Relaxed structures: Fm-3m Rh(110) on Fm-3m Cu(111)

7 cells of Rh(110) on 13 of Cu(111), with [1-11] along [2-31]; the film is strained by +1.8% and −1.1% in the plane and +0.2% along its normal. The learned potential PET-MAD placed the film on the substrate, for up to three pairs of terminations. DFT then relaxed up to 6 Å on each side of the interface, with the rest of the substrate held and the rest of the film rigid, and the same atoms of each slab alone.

The interface (Cu78Rh63), relaxed in r2SCAN+rVV10:
141
Lattice="-1.262 6.5574 0 -10.0957 -4.3716 0 0 0 35.84" pbc="T T F"
Cu -8.833 -3.648 6.57
Cu -10.095 -1.462 6.57
Cu -7.571 -1.462 6.57
Cu -5.047 -1.462 6.57
Cu -8.833 0.724 6.57
Cu -6.309 0.724 6.57
Cu -3.785 0.724 6.57
Cu -1.261 0.724 6.57
Cu -7.571 2.909 6.57
Cu -5.047 2.909 6.57
Cu -2.523 2.909 6.57
Cu -3.785 5.095 6.57
Cu -1.261 5.095 6.57
Cu -10.096 -2.92 8.597
Cu -7.572 -2.92 8.597
Cu -8.834 -0.734 8.597
Cu -6.31 -0.734 8.597
Cu -3.786 -0.734 8.597
Cu -10.096 1.452 8.597
Cu -7.572 1.452 8.597
Cu -5.048 1.452 8.597
Cu -2.524 1.452 8.597
Cu -6.31 3.638 8.597
Cu -3.786 3.638 8.597
Cu -1.262 3.638 8.597
Cu -2.524 5.824 8.597
Cu -10.091 -4.369 10.63
Cu -8.829 -2.184 10.63
Cu -6.305 -2.184 10.63
Cu -10.091 0.002 10.63
Cu -7.567 0.002 10.63
Cu -5.043 0.002 10.63
Cu -2.519 0.002 10.63
Cu -8.829 2.188 10.63
Cu -6.305 2.188 10.63
Cu -3.781 2.188 10.63
Cu -1.257 2.188 10.63
Cu -5.043 4.374 10.63
Cu -2.519 4.374 10.63
Cu -8.839 -3.646 12.667
Cu -7.58 -1.452 12.666
Cu -10.092 -1.45 12.675
Cu -5.04 -1.446 12.689
Cu -8.83 0.747 12.675
Cu -6.32 0.732 12.673
Cu -3.776 0.727 12.692
Cu -1.261 0.725 12.678
Cu -7.566 2.934 12.68
Cu -5.056 2.91 12.679
Cu -2.517 2.905 12.688
Cu -3.791 5.092 12.682
Cu -1.262 5.091 12.678
Cu -10.092 -2.888 14.704
Cu -7.599 -2.914 14.698
Cu -8.832 -0.667 14.713
Cu -6.336 -0.744 14.7
Cu -10.103 1.449 14.723
Cu -5.059 1.413 14.702
Cu -7.571 1.519 14.732
Cu -3.79 3.595 14.707
Cu -2.526 5.809 14.705
Cu -3.746 -0.741 14.774
Cu -2.474 1.425 14.768
Cu -1.231 3.617 14.75
Cu -6.29 3.672 14.754
Cu -8.848 -2.04 16.688
Cu -5.102 -0.14 16.731
Cu -7.534 0.131 16.728
Cu -0.036 0.077 16.662
Cu -3.797 2.061 16.692
Cu -2.531 4.339 16.665
Cu -6.414 -2.249 16.756
Cu -8.972 2.228 16.83
Cu -6.209 2.22 16.77
Cu -10.185 0.066 16.934
Cu -4.933 4.321 16.867
Cu -2.468 -0.049 16.959
Cu -1.279 2.201 16.992
Rh -9.637 -2.986 18.801
Rh -5.169 -1.946 18.82
Rh -8.576 -0.496 18.823
Rh -4.096 0.575 18.82
Rh -7.511 2.046 18.818
Rh -3.017 3.049 18.797
Rh -1.905 5.493 18.786
Rh -1.822 0.982 20.044
Rh -0.746 3.453 20.049
Rh -7.409 -2.481 20.077
Rh -6.337 0.046 20.078
Rh -9.756 1.565 20.066
Rh -5.261 2.566 20.07
Rh -4.17 5.063 20.056
Rh -9.669 -2.937 21.413
Rh -5.161 -1.984 21.42
Rh -8.588 -0.44 21.422
Rh -4.079 0.517 21.417
Rh -7.505 2.065 21.42
Rh -2.999 3.01 21.409
Rh -1.917 5.5 21.407
Rh -7.416 -2.463 22.765
Rh -6.333 0.039 22.767
Rh -1.825 0.976 22.756
Rh -9.762 1.595 22.761
Rh -5.251 2.54 22.764
Rh -0.748 3.47 22.757
Rh -4.167 5.038 22.759
Rh -9.669 -2.928 24.096
Rh -5.162 -1.992 24.096
Rh -8.587 -0.43 24.096
Rh -4.08 0.506 24.096
Rh -7.505 2.068 24.096
Rh -2.998 3.004 24.096
Rh -1.917 5.502 24.096
Rh -7.415 -2.461 25.389
Rh -6.334 0.037 25.389
Rh -1.827 0.974 25.389
Rh -9.759 1.598 25.389
Rh -5.252 2.535 25.389
Rh -0.745 3.472 25.389
Rh -4.17 5.033 25.389
Rh -9.667 -2.928 26.761
Rh -5.16 -1.992 26.761
Rh -8.585 -0.43 26.761
Rh -4.078 0.506 26.761
Rh -7.503 2.068 26.761
Rh -2.996 3.004 26.761
Rh -1.915 5.502 26.761
Rh -7.414 -2.464 28.12
Rh -6.332 0.034 28.12
Rh -1.825 0.971 28.12
Rh -9.758 1.596 28.12
Rh -5.251 2.532 28.12
Rh -0.744 3.469 28.12
Rh -4.169 5.03 28.12
Rh -9.666 -2.934 29.32
Rh -5.159 -1.997 29.32
Rh -8.585 -0.436 29.32
Rh -4.077 0.501 29.32
Rh -7.503 2.063 29.32
Rh -2.996 2.999 29.32
Rh -1.914 5.497 29.32

The strained slab of Fm-3m Rh(110) alone (Rh63), relaxed in r2SCAN+rVV10:
63
Lattice="-1.262 6.5574 0 -10.0957 -4.3716 0 0 0 24" pbc="T T F"
Rh -9.675 -2.928 6.768
Rh -5.168 -1.991 6.768
Rh -8.593 -0.43 6.768
Rh -4.086 0.507 6.768
Rh -7.512 2.068 6.768
Rh -3.005 3.005 6.768
Rh -1.923 5.503 6.768
Rh -7.421 -2.459 7.982
Rh -6.34 0.039 7.982
Rh -1.833 0.976 7.982
Rh -9.765 1.6 7.982
Rh -5.258 2.537 7.982
Rh -0.751 3.474 7.982
Rh -4.176 5.035 7.982
Rh -9.675 -2.927 9.323
Rh -5.168 -1.99 9.323
Rh -8.593 -0.429 9.323
Rh -4.086 0.507 9.323
Rh -7.512 2.069 9.323
Rh -3.005 3.006 9.323
Rh -1.923 5.504 9.323
Rh -7.422 -2.459 10.695
Rh -6.34 0.039 10.695
Rh -1.833 0.976 10.695
Rh -9.765 1.601 10.695
Rh -5.258 2.537 10.695
Rh -0.751 3.474 10.695
Rh -4.177 5.035 10.695
Rh -9.675 -2.927 12.011
Rh -5.168 -1.99 12.011
Rh -8.594 -0.429 12.011
Rh -4.087 0.508 12.011
Rh -7.512 2.069 12.011
Rh -3.005 3.006 12.011
Rh -1.923 5.504 12.011
Rh -7.422 -2.459 13.304
Rh -6.34 0.039 13.304
Rh -1.833 0.975 13.304
Rh -9.765 1.6 13.304
Rh -5.258 2.537 13.304
Rh -0.751 3.473 13.304
Rh -4.177 5.035 13.304
Rh -9.673 -2.927 14.675
Rh -5.166 -1.99 14.675
Rh -8.592 -0.429 14.675
Rh -4.085 0.508 14.675
Rh -7.51 2.069 14.675
Rh -3.003 3.006 14.675
Rh -1.921 5.504 14.675
Rh -7.421 -2.462 16.034
Rh -6.339 0.036 16.034
Rh -1.832 0.973 16.034
Rh -9.764 1.597 16.034
Rh -5.257 2.534 16.034
Rh -0.75 3.471 16.034
Rh -4.176 5.032 16.034
Rh -9.673 -2.932 17.234
Rh -5.166 -1.995 17.234
Rh -8.591 -0.434 17.234
Rh -4.084 0.503 17.234
Rh -7.509 2.064 17.234
Rh -3.002 3.001 17.234
Rh -1.921 5.499 17.234
